Relaxed structures: P63/mmc Nb4AlC3(0001) on P63/mmc Ru(0001)

3 cells of Nb4AlC3(0001) on 4 of Ru(0001), with [01-10] along [11-20]; the film is strained by −0.6% and −0.6% in the plane and +0.6% along its normal. The learned potential PET-MAD placed the film on the substrate, for up to three pairs of terminations. DFT then relaxed up to 6 Å on each side of the interface, with the rest of the substrate held and the rest of the film rigid, and the same atoms of each slab alone.

The interface (3 Al, 9 C, 12 Nb and 24 Ru atoms), relaxed in r2SCAN+rVV10:
48
Lattice="5.3983 0 0 -2.6992 4.6751 0 0 0 35.84" pbc="T T F"
Ru 0.001 1.557 6.54
Ru 2.7 1.557 6.54
Ru -1.349 3.895 6.54
Ru 1.35 3.895 6.54
Ru 1.35 0.779 8.592
Ru 4.049 0.779 8.592
Ru 0 3.117 8.592
Ru 2.699 3.117 8.592
Ru -0.001 1.557 10.744
Ru 2.699 1.557 10.744
Ru -1.35 3.895 10.744
Ru 1.349 3.895 10.744
Ru 1.339 0.78 12.871
Ru 4.034 0.787 12.871
Ru -0.002 3.123 12.873
Ru 2.69 3.122 12.888
Ru -0.005 1.561 14.99
Ru 2.674 1.553 14.981
Ru -1.339 3.882 14.98
Ru 1.351 3.92 14.98
Ru 1.257 0.704 17.102
Ru 4.021 0.899 17.111
Ru 0.097 3.095 17.108
Ru 2.685 3.109 17.091
Nb 1.806 1.569 19.435
Nb -0.963 3.108 19.432
Nb 1.791 4.614 19.43
C -0.022 1.541 20.611
C -0.019 4.657 20.624
C 2.678 3.1 20.693
Nb 3.577 1.535 21.938
Nb 0.876 3.103 21.939
Nb -1.817 4.658 21.941
C 1.779 1.542 23.29
C -0.921 3.098 23.288
C 1.78 4.657 23.288
Nb -0.02 1.54 24.612
Nb 2.679 3.099 24.612
Nb -0.02 4.657 24.612
C 3.578 1.54 25.916
C 0.879 3.098 25.916
C -1.82 4.657 25.916
Nb 1.779 1.541 27.098
Nb -0.92 3.099 27.098
Nb 1.779 4.658 27.098
Al -0.007 1.541 29.314
Al 2.692 3.099 29.314
Al -0.007 4.658 29.314

The strained slab of P63/mmc Nb4AlC3(0001) alone (3 Al, 9 C and 12 Nb atoms), relaxed in r2SCAN+rVV10:
24
Lattice="5.3983 0 0 -2.6992 4.6751 0 0 0 23.04" pbc="T T F"
Nb 1.799 1.557 6.615
Nb -0.9 3.116 6.615
Nb 1.799 4.674 6.615
C -0.001 1.555 7.748
C 2.698 3.113 7.748
C -0.001 4.672 7.748
Nb 3.595 1.551 9.079
Nb 0.896 3.109 9.079
Nb -1.803 4.668 9.078
C 1.797 1.553 10.422
C -0.902 3.111 10.422
C 1.797 4.67 10.422
Nb -0.003 1.552 11.747
Nb 2.696 3.11 11.747
Nb -0.003 4.669 11.747
C 3.596 1.552 13.051
C 0.896 3.11 13.051
C -1.803 4.669 13.051
Nb 1.796 1.553 14.233
Nb -0.903 3.111 14.233
Nb 1.796 4.67 14.233
Al 0.01 1.553 16.449
Al 2.709 3.111 16.449
Al 0.01 4.67 16.449

The interface (3 Al, 9 C, 12 Nb and 24 Ru atoms), relaxed in r2SCAN+rVV10:
48
Lattice="5.3983 0 0 -2.6992 4.6751 0 0 0 35.84" pbc="T T F"
Ru 0.001 1.557 6.686
Ru 2.7 1.557 6.686
Ru -1.349 3.895 6.686
Ru 1.35 3.895 6.686
Ru 1.35 0.779 8.738
Ru 4.049 0.779 8.738
Ru 0 3.117 8.738
Ru 2.699 3.117 8.738
Ru -0.001 1.557 10.889
Ru 2.699 1.557 10.889
Ru -1.35 3.895 10.889
Ru 1.349 3.895 10.889
Ru 1.344 0.782 13.026
Ru 4.038 0.783 13.024
Ru -0.012 3.124 13.023
Ru 2.691 3.12 13.034
Ru 2.697 1.549 15.149
Ru -0.007 1.562 15.107
Ru -1.348 3.906 15.149
Ru 1.332 3.9 15.147
Ru 1.328 0.803 17.227
Ru 4.06 0.785 17.226
Ru -0.023 3.101 17.227
Ru 2.686 3.122 17.231
Al 2.774 1.55 19.319
Al 1.285 3.835 19.319
Al -1.39 3.973 19.318
Nb -0.017 1.564 21.545
Nb 2.684 0.005 21.655
Nb 2.683 3.122 21.666
C 4.499 0.034 22.818
C 1.752 1.562 22.818
C -0.899 3.094 22.817
Nb 0.883 0.006 24.119
Nb 3.587 1.561 24.119
Nb 0.881 3.117 24.119
C 2.684 0.005 25.463
C -0.015 1.563 25.463
C 2.684 3.122 25.463
Nb 4.484 0.008 26.766
Nb 1.785 1.567 26.766
Nb -0.914 3.125 26.766
C 0.884 0.005 28.148
C 3.583 1.563 28.148
C 0.884 3.122 28.148
Nb 2.683 0.005 29.263
Nb -0.016 1.563 29.263
Nb 2.683 3.122 29.263

The strained slab of P63/mmc Nb4AlC3(0001) alone (3 Al, 9 C and 12 Nb atoms), relaxed in r2SCAN+rVV10:
24
Lattice="5.3983 0 0 -2.6992 4.6751 0 0 0 23.04" pbc="T T F"
Al 3.602 1.554 6.571
Al 0.903 3.112 6.571
Al -1.796 4.671 6.571
Nb 0 1.552 8.808
Nb 2.7 3.111 8.808
Nb 0 4.669 8.808
C 1.8 1.552 10.014
C -0.899 3.111 10.014
C 1.8 4.669 10.014
Nb 3.599 1.551 11.314
Nb 0.899 3.109 11.314
Nb -1.8 4.668 11.314
C 0.001 1.553 12.651
C 2.7 3.111 12.651
C 0.001 4.67 12.651
Nb 1.8 1.556 13.953
Nb -0.899 3.114 13.953
Nb 1.8 4.672 13.953
C 3.598 1.552 15.335
C 0.899 3.111 15.335
C -1.8 4.669 15.335
Nb -0.001 1.553 16.45
Nb 2.698 3.111 16.45
Nb -0.001 4.669 16.45
